Relaxed structures: Au3Lu on amorphous Al2O3

The learned potential PET-MAD made the oxide and the electrode by melting and quenching. DFT then relaxed the atoms toward forces of 0.1 eV/Å.

A periodic stack of oxide and electrode (Al58Au45Lu15O87), relaxed in r2SCAN:
205
Lattice="10.5 0 0 0 10.5 0 0 0 27.9532" pbc="T T T"
O 8.846 2.458 0.045
O 0.873 6.564 0.149
Al 1.696 2.95 0.24
O 9.112 5.748 0.324
O 8.916 8.314 0.352
O 4.445 10.148 0.439
Al 8.586 10.166 0.414
O 6.506 6.751 0.476
O 3.41 2.487 0.576
Al 4.729 1.289 0.76
O 1.159 1.272 1.025
O 0.212 3.802 1.002
Al 5.198 5.734 1.102
O 2.042 8.889 1.239
Al 7.587 7.78 1.406
Al 0.029 5.525 1.485
O 3.563 6.221 1.456
O 7.252 9.453 1.738
O 9.28 0.631 1.762
Al 9.327 2.455 1.765
O 5.697 1.225 2.269
O 7.863 3.278 2.543
O 5.854 4.959 2.518
Al 0.463 0.67 2.571
O 1.189 6.006 2.777
Al 1.989 9.148 2.897
Al 2.861 6.277 3.048
O 7.427 6.972 3.012
Al 6.519 10.317 3.027
Al 7.692 5.049 3.07
O 9.43 5.387 3.07
O 10.416 2.24 3.275
Al 6.537 2.371 3.317
O 0.227 9.472 3.319
O 2.253 0.34 3.401
O 2.768 7.863 3.857
O 3.373 4.923 4.087
O 7.234 0.984 4.219
Al 5.211 4.807 4.176
Al 0.158 5.911 4.223
O 5.819 9.126 4.185
O 5.198 3.031 4.32
Al 6.594 7.51 4.468
O 7.128 4.713 4.751
Al 0.08 2.804 4.931
O 5.228 6.459 4.9
Al 10.445 9.135 5.026
Al 2.343 0.604 5.151
O 0.76 4.508 5.16
O 0.39 7.386 5.185
O 4.1 0.759 5.649
O 1.433 1.975 5.598
Al 2.281 7.922 5.628
O 8.964 2.636 5.677
Al 2.513 4.586 5.653
O 1.565 9.571 5.731
Al 5.09 9.772 5.752
O 9.055 9.876 5.775
Al 4.832 2.395 5.95
Al 7.831 1.044 5.976
O 7.523 7.516 5.965
Al 7.688 3.792 6.16
O 2.763 6.273 6.3
O 3.99 8.494 6.269
O 6.543 2.439 6.469
Al 4.471 6.805 6.512
O 3.606 3.533 6.641
O 6.595 10.152 6.56
Al 7.944 9.04 6.903
O 7.958 4.864 7.541
Al 7.293 6.535 7.553
O 5.58 6.386 7.707
Au 0.294 2.224 8.185
O 7.972 8.007 8.345
Au 8.402 0.867 8.704
Lu 3.038 3.09 8.915
Au 5.593 1.615 9.412
Lu 8.234 3.712 9.497
Au 2.911 0.323 10.017
Au 0.539 4.353 9.97
Au 0.448 8.852 10.146
Au 5.394 4.24 10.303
Au 5.341 7.044 10.28
Lu 8.01 8.761 10.398
Lu 0.199 1.137 10.778
Au 2.909 5.529 10.841
Au 5.3 9.668 11.07
Au 7.832 5.972 11.217
Au 7.836 1.356 11.441
Au 2.795 8.318 11.525
Au 2.105 3.011 11.985
Lu 0.083 6.544 11.978
Lu 4.713 1.829 12.13
Au 9.559 3.663 12.258
Au 9.797 9.513 12.784
Au 6.784 3.689 12.875
Lu 5.185 7.256 13.087
Au 7.147 9.816 13.315
Au 4.156 4.397 13.47
Au 0.338 1.489 13.682
Au 2.355 6.471 13.717
Au 8.114 7.269 13.718
Lu 1.843 9.384 14.118
Au 4.649 9.935 14.22
Au 2.937 1.628 14.438
Lu 8.225 1.976 14.662
Au 9.011 4.763 14.801
Lu 1.274 4.083 15.208
Au 6.349 5.558 15.17
Au 0.155 7.103 15.218
Au 5.378 2.668 15.466
Au 9.138 9.861 15.669
Au 3.81 7.851 15.942
Au 3.911 4.948 16.33
Lu 6.732 8.389 16.305
Au 0.655 1.38 16.456
Lu 3.713 0.259 16.89
Au 6.743 0.803 16.873
Au 1.156 9.058 16.974
Au 8.473 2.903 17.453
Au 10.207 5.112 17.485
Au 9.081 7.682 17.769
Au 7.284 5.503 17.873
Au 2.408 3.216 17.982
Lu 2.184 6.346 18.054
Au 5.003 6.972 18.466
Lu 5.399 3.445 18.701
Lu 8.857 10.413 18.742
Au 5.755 9.676 18.809
Au 1.12 0.57 19.061
Au 3.04 9.016 19.079
Au 3.766 1.229 19.528
Au 10.298 2.985 19.553
O 2.216 6.283 20.176
Al 6.821 5.921 20.257
O 6.234 2.309 20.468
O 9.983 7.794 20.473
O 5.235 4.827 20.763
O 8.147 10.115 20.903
O 7.063 7.554 21.01
Al 3.704 5.827 21.102
Al 0.82 6.919 21.148
Al 6.805 0.785 21.344
O 7.729 4.725 21.284
Al 8.661 8.362 21.414
Al 9.444 4.187 21.551
Al 6.354 3.588 21.789
O 0.199 5.412 21.962
O 4.253 7.292 21.995
Al 5.739 8.218 22.042
O 5.567 10.045 22.154
O 1.47 7.777 22.545
O 2.88 5.262 22.576
O 7.205 1.926 22.712
O 4.531 2.188 23.007
O 9.122 7.872 23.118
O 9.467 3.505 23.165
Al 1.289 4.914 23.313
Al 4.565 0.406 23.38
Al 2.948 6.983 23.428
O 6.072 4.247 23.488
O 6.487 7.525 23.493
Al 8.465 2.339 23.911
O 2.87 0.694 24.028
Al 0.239 7.662 23.997
Al 3.132 2.493 24.123
O 1.588 3.304 24.057
Al 5.939 5.908 24.1
Al 5.75 2.573 24.405
O 1.385 6.3 24.441
O 3.312 8.585 24.405
Al 7.994 7.729 24.587
O 0.516 9.393 24.581
O 9.763 1.399 24.737
O 4.327 6.316 24.653
O 5.572 0.646 24.79
Al 2.182 9.831 24.882
O 8.017 9.525 24.993
O 7.317 2.473 25.261
Al 0.335 2.802 25.258
Al 9.61 10.217 25.325
O 4.233 3.065 25.396
O 7.102 6.27 25.431
O 9.58 7.412 25.597
Al 4.342 7.776 25.628
Al 6.536 10.113 25.867
O 10.068 4.142 25.958
O 5.699 8.647 26.117
O 1.274 2.083 26.593
O 2.236 10.019 26.646
Al 6.692 5.653 26.991
Al 7.29 2.319 27.079
O 3.356 7.547 27.084
O 9.962 10.304 27.062
O 7.362 0.416 27.23
Al 4.182 3.484 27.159
O 7.463 4.167 27.16
Al 9.851 7.136 27.319
Al 1.002 0.53 27.415
Al 9.215 4.125 27.426
O 2.53 4.431 27.409
O 5.035 5.056 27.439
O 5.604 2.343 27.584
Al 2.551 6.139 27.8
Al 3.164 9.147 27.925

A periodic stack of oxide and electrode (Al58Au45Lu15O87), relaxed in r2SCAN:
205
Lattice="10.5 0 0 0 10.5 0 0 0 27.7021" pbc="T T T"
O 2.55 1.482 0.236
O 7.337 2.355 0.269
Al 8.573 1.133 0.673
O 7.061 7.375 0.672
O 2.353 9.492 0.85
Al 2.354 7.729 0.87
O 4.34 7.811 1.042
O 0.599 2.942 1.248
O 5.348 3.501 1.165
Al 7.219 3.976 1.194
Al 0.426 9.674 1.248
Al 1.685 4.429 1.359
Al 2.696 0.529 1.677
O 2.467 6.133 1.653
O 0.629 7.967 1.778
O 9.371 0.201 1.963
O 0.101 5.114 2.092
O 6.929 5.3 2.43
Al 7.401 6.984 2.419
O 8.245 3.28 2.465
Al 9.977 3.509 2.481
O 1.25 0.269 2.596
Al 4.403 3.081 2.6
O 3.978 1.294 2.779
O 2.88 3.972 2.763
Al 4.672 7.96 2.759
Al 0.133 6.687 2.857
O 6.373 8.218 3.197
Al 2.857 5.669 3.307
O 8.935 7.043 3.301
Al 10.285 0.686 3.442
O 4.339 6.488 3.692
O 3.837 9.175 3.722
O 10.284 2.429 3.856
O 5.389 3.463 4.026
Al 7.27 4.223 3.995
O 1.398 6.267 4.083
Al 4.337 0.31 4.221
O 9.088 4.769 4.696
O 9.866 10.158 4.708
O 6.091 0.162 4.787
Al 6.513 8.908 4.878
O 6.883 5.811 4.993
O 7.7 2.742 5.106
Al 8.587 6.505 5.093
Al 9.445 3.133 5.276
Al 5.222 6.306 5.307
Al 4.454 3.494 5.613
O 7.957 8.281 5.554
Al 3.502 8.739 5.642
O 2.935 2.614 5.743
O 5.174 8.054 5.717
O 3.51 0.022 5.779
Al 6.758 1.492 5.888
Al 1.21 6.358 5.881
O 10.104 7.192 5.882
Al 9.591 8.946 5.854
O 4.272 5.12 6.041
O 2.317 7.676 6.182
O 5.253 2.169 6.535
O 10.346 2.26 6.53
O 1.133 4.736 6.486
Al 1.503 3.074 6.746
Al 3.64 1.306 7.066
O 7.745 1.036 7.255
O 9.959 9.773 7.371
Al 9.516 1.014 7.634
O 2.221 1.972 8.002
Au 7.15 4.632 8.651
Au 7.693 7.558 8.771
Au 4.764 10.332 8.844
Au 2.607 8.585 9.043
Au 5.062 7.416 9.147
Lu 10.326 8.536 9.075
Lu 6.868 1.769 9.178
Au 9.557 2.935 9.383
Au 9.56 5.747 9.65
Lu 1.848 1.515 10.035
Au 4.951 3.939 10.186
Au 9.513 0.424 10.352
Au 3.042 6.061 10.527
Au 1.092 4.185 10.779
Au 6.874 9.369 10.831
Au 4.71 1.368 11.24
Lu 7.009 6.246 11.179
Au 1.212 9.473 11.354
Lu 4.08 8.774 11.605
Au 8.709 3.897 11.823
Au 0.487 6.841 11.904
Au 7.59 1.27 12.208
Lu 3.142 3.685 12.783
Au 4.648 6.154 12.766
Lu 9.209 9.192 12.766
Au 6.129 3.671 12.901
Au 2.719 0.528 13.061
Au 6.659 8.103 13.477
Au 0.487 4.599 13.685
Au 8.665 6.132 13.69
Lu 5.208 1.058 14.13
Au 1.339 8.379 14.158
Lu 8.921 2.58 14.409
Au 4.211 8.817 14.584
Au 1.423 2.209 14.758
Au 2.852 6.022 14.881
Au 7.599 0.024 15.069
Au 10.284 10.465 15.131
Lu 6.062 5.515 15.177
Au 3.941 3.353 15.665
Lu 9.445 7.63 16.025
Au 6.587 2.512 16.227
Au 8.666 4.618 16.27
Au 6.552 8.244 16.341
Lu 2.37 10.36 16.342
Lu 1.076 4.426 16.529
Au 1.619 7.319 17.171
Au 0.043 1.797 17.46
Au 4.213 5.678 17.492
Au 4.101 8.536 17.637
Au 4.999 0.626 17.812
Au 0.154 9.575 18.042
Au 6.86 5.852 18.111
Lu 7.888 0.546 18.214
Au 2.73 2.238 18.157
Au 9.931 5.816 18.542
Au 8.307 8.185 18.478
Au 8.367 3.324 18.784
Lu 5.465 3.378 18.944
Au 2.065 4.866 19.063
Al 3.521 0.592 20.319
O 7.582 0.384 20.374
O 2.255 9.935 20.483
O 4.992 1.825 20.584
O 8.143 8.291 20.753
Al 9.337 2.409 20.969
O 5.162 4.273 20.959
O 10.093 0.764 21.078
O 0.006 3.678 21.123
Al 8.861 9.836 21.231
Al 6.144 0.692 21.338
O 2.631 2.007 21.268
O 4.871 9.953 21.33
Al 4.077 3.014 21.636
Al 0.979 10.217 21.562
Al 1.499 3.281 21.797
O 5.801 7.113 21.763
Al 7.659 7.086 21.815
O 10.368 8.923 22.03
O 7.584 5.29 22.089
Al 5.793 5.383 22.098
O 2.813 4.43 22.159
Al 4.902 8.534 22.345
O 8.668 2.603 22.742
O 6.414 1.405 22.904
O 8.337 10.073 22.92
Al 8.555 4.315 23.237
O 1.514 0.045 23.293
O 4.346 2.897 23.416
O 8.284 7.437 23.411
O 1.087 2.852 23.509
O 3.485 8.484 23.46
Al 9.506 8.781 23.614
Al 8.075 1.118 23.733
Al 3.596 4.463 23.721
O 5.142 5.357 23.797
O 5.869 8.831 23.842
O 9.937 4.97 24.142
Al 2.002 9.095 24.18
Al 0.819 1.311 24.294
Al 5.487 1.903 24.375
O 0.522 8.244 24.604
O 9.691 0.798 24.741
Al 0.856 4.125 24.685
Al 7.222 8.088 24.671
O 7.641 4.412 24.826
O 4.395 0.623 24.918
O 2.427 4.962 24.93
Al 4.459 9.329 24.87
O 6.968 1.115 25.241
O 8.584 8.994 25.305
Al 5.998 5.051 25.401
O 1.768 1.611 25.72
O 2.831 9.493 25.719
O 5.404 3.348 25.833
O 6.841 6.754 25.835
Al 9.117 4.682 25.891
O 0.03 3.633 26.182
Al 0.364 7.708 26.303
O 5.548 8.953 26.339
Al 9.349 10.325 26.3
Al 3.199 0.707 26.391
O 9.613 6.446 26.469
Al 6.366 0.058 26.562
Al 2.896 5.534 26.589
O 4.637 5.99 26.577
O 1.915 7.028 26.928
Al 8.029 6.591 27.168
O 10.44 9.164 27.22
O 4.995 0.921 27.326
O 10.017 1.213 27.336
Al 0.977 2.359 27.268
Al 5.634 2.543 27.402
Al 5.437 7.457 27.359
O 7.858 10.321 27.419
O 2.321 4.17 27.47
O 7.935 4.853 27.455

A periodic stack of oxide and electrode (Al58Au45Lu15O87), relaxed in r2SCAN:
205
Lattice="10.5 0 0 0 10.5 0 0 0 28.3214" pbc="T T T"
O 2.975 1.966 0.036
O 8.449 8.621 0.057
O 0.264 0.678 0.205
O 7.99 2.003 0.299
O 5.791 7.701 0.313
O 5.77 0.408 0.407
Al 6.599 9.249 0.398
Al 6.583 6.194 0.598
Al 9.45 7.31 0.766
Al 9.498 1.57 1.005
Al 3.596 6.314 1.088
Al 1.734 1.451 1.327
O 5.19 5.38 1.444
Al 1.819 8.771 1.473
O 8.086 6.486 1.609
Al 6.911 1.192 1.731
O 0.468 7.571 1.659
O 0.263 2.422 1.923
O 2.351 5.29 1.921
O 3.27 7.825 2.037
O 6.894 9.824 2.163
O 1.939 10.383 2.162
O 6.01 2.571 2.289
O 8.639 1.206 2.551
O 2.583 2.196 2.812
Al 5.644 4.166 2.78
Al 1.083 6.249 2.982
Al 2.602 3.932 3.123
Al 8.23 6.192 3.341
Al 9.997 1.859 3.478
O 9.935 5.826 3.543
O 7.022 4.888 3.717
Al 2.288 0.655 3.83
O 4.199 4.353 3.83
Al 6.712 9.141 3.751
Al 3.486 8.059 3.886
O 1.64 7.623 4.021
O 7.944 7.823 4.039
O 5.335 8.072 4.103
O 1.507 4.749 4.18
O 0.422 0.559 4.299
O 3.285 9.758 4.384
O 9.758 3.139 4.6
Al 10.44 4.865 5.094
O 6.672 10.475 5.064
O 2.628 1.353 5.441
O 3.615 6.827 5.369
Al 7.154 4.67 5.547
Al 4.018 5.085 5.462
O 8.585 5.746 5.68
Al 8.467 7.541 5.736
Al 1.1 7.777 5.714
Al 5.273 7.427 5.835
O 9.907 8.555 5.792
O 5.152 2.556 5.888
Al 0.107 10.242 5.874
Al 6.574 1.629 6.023
O 5.685 5.584 5.994
O 7.702 3.019 6.088
Al 3.24 10.189 6.201
Al 9.471 2.66 6.325
O 0.861 6.167 6.299
O 1.627 9.376 6.399
Al 3.558 2.36 6.526
O 6.949 8.034 6.502
O 3.011 4.118 6.587
O 4.65 9.054 6.619
O 0.132 3.887 6.731
Al 6.293 9.659 6.68
O 9.648 0.938 6.771
Al 1.481 4.848 7.378
O 6.844 0.597 7.496
O 3.59 0.889 7.599
Lu 8.574 0.612 8.789
Au 6.786 4.735 9.055
Au 9.224 3.214 9.302
Au 9.01 8.378 9.334
Lu 3.125 0.845 9.625
Au 1.554 3.324 9.613
Au 1.82 6.046 9.612
Au 4.607 6.343 9.691
Au 2.887 8.525 9.732
Au 4.376 3.517 9.761
Au 9.592 5.844 9.877
Au 0.553 10.088 9.992
Au 5.752 1.393 10.976
Au 7.091 6.818 11.009
Au 7.286 9.618 11.091
Lu 7.655 4.037 11.582
Au 0.734 1.708 11.773
Lu 4.367 8.229 12.062
Lu 2.984 3.451 12.357
Au 3.437 0.616 12.515
Au 10.413 4.33 12.46
Lu 9.624 7.273 12.524
Au 5.045 5.481 12.644
Au 2.25 6.218 12.957
Au 9.492 10.102 12.965
Au 1.546 8.897 13.052
Lu 6.426 0.156 13.515
Au 5.926 2.961 13.503
Au 8.761 2.245 13.585
Au 6.79 7.702 13.714
Lu 1.215 1.03 14.548
Au 3.715 9.753 14.848
Au 10.364 5.737 14.89
Au 7.422 5.008 15.029
Au 1.83 3.87 15.061
Au 4.015 2.059 15.343
Lu 4.488 4.874 15.446
Au 9.03 8.059 15.441
Lu 1.891 7.541 15.792
Au 9.323 0.302 15.894
Au 4.92 7.605 15.97
Au 9.719 3.158 16.117
Au 6.72 9.782 16.145
Lu 6.952 2.347 16.219
Au 1.423 10.144 17.13
Lu 9.013 5.961 17.424
Lu 4.222 0.141 17.564
Au 6.218 5.641 17.618
Au 2.508 5.294 17.673
Au 2.111 2.252 17.917
Au 4.789 3.193 18.066
Au 0.482 7.721 18.432
Au 8.595 9.088 18.427
Au 3.192 8.098 18.529
Lu 9.825 1.419 18.609
Au 6.798 0.846 18.694
Au 5.909 8.297 18.686
Au 7.745 3.511 18.864
Au 0.194 4.148 18.854
Lu 4.577 5.74 20.066
O 9.502 1.019 20.803
Al 8.375 9.977 20.822
Al 8.062 2.267 21.216
O 10.049 9.181 21.248
O 6.307 6.145 21.39
O 3.171 6.812 21.421
O 2.267 10.079 21.501
O 3.812 4.29 21.635
O 7.219 0.683 21.729
O 6.706 3.499 21.658
Al 0.454 0.113 21.78
O 4.529 1.479 21.766
O 1.247 1.89 21.774
O 9.215 6.122 21.795
O 4.967 9.066 21.838
Al 3.167 8.565 21.881
Al 7.769 4.996 21.988
O 7.736 8.581 21.954
Al 2.82 1.163 22.095
O 9.118 3.467 22.059
Al 6.198 7.753 22.113
Al 9.362 7.835 22.077
Al 5.067 3.166 22.158
Al 5.646 0.168 22.36
Al 0.307 3.225 22.516
Al 2.687 5.429 22.493
O 0.988 4.889 22.763
Al 9.9 5.801 23.565
O 10.213 7.591 23.633
O 2.776 8.246 23.557
O 0.403 10.314 23.562
O 7.918 5.462 23.737
O 5.77 7.464 23.845
O 2.838 1.295 23.861
O 5.066 3.068 23.919
O 5.411 0.2 24.123
O 3.486 5.615 24.103
O 0.298 2.605 24.185
Al 4.014 7.33 24.414
Al 1.242 0.99 24.616
Al 0.725 8.719 24.671
Al 4.312 1.649 24.812
Al 6.821 6.334 24.803
Al 4.464 4.365 25.014
O 10.133 5.224 25.248
O 5.614 5.452 25.627
O 1.779 9.907 25.634
Al 10.441 3.455 25.714
Al 5.33 9.773 25.697
O 3.493 3.096 25.782
O 1.458 7.345 25.8
O 8.039 6.988 25.945
O 4.201 8.356 25.886
O 9.924 9.334 26.119
O 4.416 0.661 26.329
O 0.979 1.687 26.303
O 8.862 3.565 26.534
Al 8.841 5.466 26.65
Al 8.368 8.646 26.59
O 6.805 9.462 26.579
Al 2.656 8.242 26.779
O 1.243 4.193 26.888
Al 2.264 2.769 26.951
Al 1.187 5.997 26.955
Al 0.719 10.287 27.061
O 5.758 2.858 27.286
Al 7.39 3.29 27.552
O 10.061 6.269 27.741
Al 4.788 1.544 27.831
O 7.449 5.08 27.837
O 2.751 6.605 27.815
O 1.86 9.175 28.052

A periodic stack of oxide and electrode (Al58Au45Lu15O87), relaxed in r2SCAN:
205
Lattice="10.5 0 0 0 10.5 0 0 0 27.076" pbc="T T T"
O 9.066 5.934 0.051
O 8.412 0.377 0.177
O 5.488 3.377 0.368
O 8.219 2.931 0.505
Al 5.126 5.199 0.698
O 5.995 6.74 0.697
Al 7.786 7.15 0.771
O 4.671 0.789 1.032
O 3.366 5.22 1.048
O 3.901 8.611 1.015
O 0.837 6.527 1.21
Al 2.286 7.721 1.236
Al 3.052 10.284 1.182
Al 0.773 2.209 1.293
Al 6.856 3.24 1.493
Al 8.381 0.9 1.843
O 2.235 1.276 1.777
O 7.211 8.652 1.766
O 1.518 3.621 1.857
Al 5.461 8.16 1.894
O 1.678 9.294 1.956
O 9.92 1.737 2.262
O 6.249 4.674 2.31
O 6.863 1.709 2.416
O 8.423 6.677 2.425
Al 2.167 5.17 2.472
Al 10.155 6.476 2.576
Al 5.363 0.809 2.679
O 2.72 6.891 2.807
Al 2.645 2.498 3.083
Al 8.398 8.576 3.14
O 5.295 9.609 3.116
O 8.683 10.355 3.221
O 10.157 8.081 3.328
O 5.286 7.098 3.462
O 3.178 4.143 3.583
O 0.606 5.413 3.571
Al 1.019 9.11 3.628
O 4.257 1.724 3.695
Al 6.327 5.645 3.797
Al 10.164 1.184 3.906
O 1.378 1.935 4.235
Al 3.538 7.332 4.344
O 2.33 8.664 4.656
Al 5.901 9.06 4.735
O 7.566 8.252 4.759
O 0.213 10.236 4.793
O 7.757 5.452 4.907
O 9.026 2.017 5.013
Al 3.73 4.52 5.205
O 5.402 4.968 5.195
O 6.057 0.281 5.295
Al 0.953 5.472 5.285
O 2.719 5.988 5.388
Al 4.705 1.645 5.492
O 4.525 8.394 5.633
Al 7.47 1.309 5.714
Al 8.363 6.897 5.798
Al 1.983 2.034 5.939
O 6.321 2.631 5.899
O 3.517 2.989 6.027
O 0.866 3.864 5.984
O 10.244 6.625 5.975
O 3.243 0.593 6.074
Al 3.063 9.339 6.136
Al 6.892 4.365 6.243
Al 9.924 2.935 6.306
Al 10.058 10.491 6.439
O 0.462 1.497 6.817
O 8.35 0.392 6.918
O 8.61 3.827 7.006
O 9.808 8.906 7.104
Al 0.484 7.62 7.329
O 1.957 8.718 7.38
Au 7.006 6.625 7.913
Lu 8.128 9.273 8.408
Au 5.89 4.199 8.8
Au 1.577 5.758 8.787
Lu 8.844 4.639 8.979
Au 4.27 6.446 9.1
Au 4.796 9.867 9.184
Au 1.232 3.13 9.358
Lu 2.29 8.525 9.531
Au 9.07 1.888 9.813
Au 4.43 2.097 9.759
Au 9.973 7.188 9.826
Au 10.216 9.922 10.329
Au 6.297 7.917 10.434
Au 2.158 0.755 10.515
Lu 3.388 4.449 11.031
Au 7.274 10.482 10.966
Lu 6.743 2.895 11.311
Au 0.925 5.85 11.826
Lu 0.114 3.005 11.953
Au 8.599 5.036 11.966
Au 5.812 5.644 11.978
Lu 4.442 10.277 12.094
Au 3.469 7.406 12.238
Lu 8.742 8.142 12.205
Au 1.266 8.961 12.458
Au 2.779 2.146 12.909
Au 9.708 0.343 13.016
Au 6.027 8.214 13.267
Au 7.059 1.011 13.545
Au 5.183 3.457 13.742
Au 2.463 4.752 13.905
Au 10.295 5.423 14.445
Au 7.831 6.575 14.574
Lu 7.942 3.577 14.683
Lu 1.644 0.01 14.828
Au 0.264 2.689 14.754
Au 1.94 7.331 14.798
Au 4.656 1.009 14.91
Lu 4.846 6.073 14.939
Au 9.9 8.493 14.897
Au 4.26 8.92 15.266
Au 8.938 0.665 15.672
Au 2.759 2.771 15.856
Lu 7.014 8.785 16.377
Au 5.483 3.464 16.649
Au 2.296 5.736 17.178
Au 6.804 5.867 17.179
Lu 9.681 6.251 17.218
Au 6.746 1.037 17.296
Au 2.183 8.849 17.334
Au 0.902 0.926 17.376
Au 8.332 3.419 17.498
Au 0.531 3.683 17.531
Au 4.497 7.302 17.603
Au 9.766 9.181 17.578
Lu 3.796 0.718 17.907
Au 3.338 3.48 18.502
Au 5.769 9.328 18.928
O 9.696 6.431 19.38
Lu 8.242 0.074 19.789
Al 10.148 8.115 19.769
O 3.084 0.638 20.054
O 10.495 0.813 20.147
Al 1.489 10.408 20.411
O 8.169 2.155 20.486
O 1.267 8.611 20.475
Al 3.791 2.208 20.702
Al 9.582 5.361 20.745
O 10.494 3.812 20.919
O 7.818 4.747 20.862
O 8.964 8.784 20.887
Al 9.852 2.197 20.96
O 5.255 3.305 21.008
Al 6.981 3.21 21.232
O 0.941 6.152 21.377
O 2.841 3.5 21.601
Al 1.44 4.478 21.732
Al 2.19 7.498 21.666
O 6.54 7.654 21.66
O 3.718 8.598 21.821
O 3.538 6.149 21.912
Al 7.339 6.079 21.923
O 7.488 0.05 21.992
Al 4.336 4.508 22.038
O 1.731 0.186 22.208
Al 7.774 8.846 22.198
O 9.075 6.275 22.294
O 4.319 1.215 22.399
Al 4.892 7.306 22.393
Al 3.43 10.191 22.531
O 5.851 5.443 22.557
O 9.754 1.59 22.67
O 6.881 2.512 22.968
Al 8.062 1.196 23.186
Al 0.131 6.409 23.247
O 1.366 7.751 23.347
Al 0.695 0.894 23.43
O 0.847 4.724 23.36
Al 5.177 2.223 23.606
O 4.54 3.855 23.744
O 7.815 8.585 23.89
O 5.172 7.22 24.168
O 3.382 9.562 24.21
O 1.341 2.264 24.355
Al 5.365 5.388 24.479
Al 0.543 3.806 24.803
Al 1.783 8.774 24.804
O 0.871 10.329 24.82
O 8.261 0.877 24.91
O 9.983 6.316 24.887
O 7.064 5.782 25.023
Al 6.733 7.747 25.017
O 4.98 1.39 25.203
O 9.311 3.6 25.219
Al 4.433 10.162 25.485
Al 8.66 5.274 25.551
O 5.992 9.433 25.643
Al 1.728 1.288 25.838
Al 7.752 9.885 25.938
O 4.44 5.187 25.969
O 1.287 4.841 26.064
Al 8.947 1.991 26.295
O 1.603 7.786 26.29
O 7.959 8.15 26.348
O 2.919 0.062 26.46
O 2.924 2.689 26.46
Al 0.356 6.403 26.526
Al 2.917 4.475 26.579
O 0.267 1.826 26.728
Al 4.525 2.057 26.845
